Relaxed point defects in MgNiO2 (P4/mmm)

Each is one defect in a periodic cell, named by the atoms that it adds and removes. Nearby atoms may have rearranged, and its site needn't be the most stable one. Unless it was free, the lattice is the bulk crystal's, which may come from another functional.

One Ni vacancy (Mg24Ni23O48), relaxed in r2SCAN+U:
95
Lattice="0 -5.9245 -8.3645 0 -5.9245 8.3645 -8.892 5.9245 0" pbc="T T T"
Mg -8.878 0.014 -8.314
O -0.077 -6.004 -6.273
Ni -4.441 -4.443 -6.273
Ni -1.423 -4.443 -6.273
O -5.953 -2.99 -6.273
O -2.971 -2.967 -6.273
Ni -4.439 -1.49 -6.273
Ni -7.411 -1.42 -6.273
Mg -0.011 -8.871 -4.187
O -1.484 -7.411 -4.158
Mg -2.956 -5.921 -4.188
O -4.45 -4.443 -4.175
O -1.475 -4.443 -4.174
Mg -2.956 -2.966 -4.188
Mg -5.918 -2.947 -4.187
O -7.411 -1.479 -4.176
O -4.446 -1.486 -4.158
Mg -8.878 0.014 -4.233
Mg -5.943 0.014 -4.233
O -7.411 1.481 -3.935
Ni -4.44 -7.406 -2.091
Ni -1.49 -7.406 -2.091
O -5.959 -5.901 -2.093
O -2.965 -5.922 -2.091
Ni -7.411 -4.443 -2.112
Ni -4.452 -4.443 -2.088
Ni -1.477 -4.443 -2.094
O -8.862 -2.986 -2.093
O -5.959 -2.986 -2.093
O -2.965 -2.964 -2.091
Ni -7.411 -1.481 -2.091
Ni -4.44 -1.481 -2.091
Ni -1.49 -1.481 -2.091
O -8.862 0.023 -2.089
O -5.959 0.023 -2.089
O -2.965 0.002 -2.091
Ni -7.411 1.481 -2.071
Ni -4.452 1.481 -2.094
O -8.862 2.939 -2.089
O -7.411 -4.443 -0.247
O -7.411 1.481 -0.111
O -1.475 -10.368 -0.008
Mg -2.956 -8.89 0.006
O -4.446 -7.411 -0.025
O -1.484 -7.4 -0.025
Mg -2.973 -5.921 0.006
Mg -0.011 -5.94 0.005
O -4.455 -4.443 -0.008
O -1.479 -4.443 -0.007
Mg -2.973 -2.965 0.006
Mg -0.011 -2.947 0.005
O -7.411 -1.483 -0.006
O -4.446 -1.476 -0.025
O -1.484 -1.486 -0.025
Mg -5.918 -0.016 0.005
Mg -2.956 0.003 0.006
O -4.45 1.481 -0.007
Mg -5.918 2.978 0.005
O -7.411 4.445 -0.006
Mg -5.943 -5.911 0.051
Mg -8.878 -2.976 0.05
Mg -5.943 -2.976 0.051
O -0.077 -8.808 2.091
Ni -1.49 -7.396 2.091
O -5.853 -6.003 2.091
O -2.958 -5.92 2.091
Ni -4.506 -4.443 2.091
Ni -1.489 -4.443 2.091
O -2.958 -2.966 2.091
O -5.853 -2.883 2.091
Ni -7.411 -1.542 2.091
Ni -4.439 -1.472 2.091
Ni -1.49 -1.49 2.091
O -8.869 0.028 2.091
O -5.953 0.028 2.091
O -2.971 0.004 2.091
Ni -7.411 1.481 2.091
O -8.869 2.934 2.091
Mg -8.878 -2.976 4.132
Mg -5.943 -2.976 4.132
O -1.484 -7.4 4.207
Mg -2.973 -5.921 4.176
Mg -0.011 -5.94 4.177
O -4.455 -4.443 4.19
O -1.479 -4.443 4.189
Mg -2.973 -2.965 4.176
O -7.411 -1.483 4.188
O -4.446 -1.476 4.207
Mg -5.918 -0.016 4.177
O -7.411 1.481 4.294
Ni -1.477 -4.443 6.276
O -5.959 -2.986 6.276
O -2.965 -2.964 6.273
Ni -7.411 -1.481 6.273
O -8.862 0.023 6.271
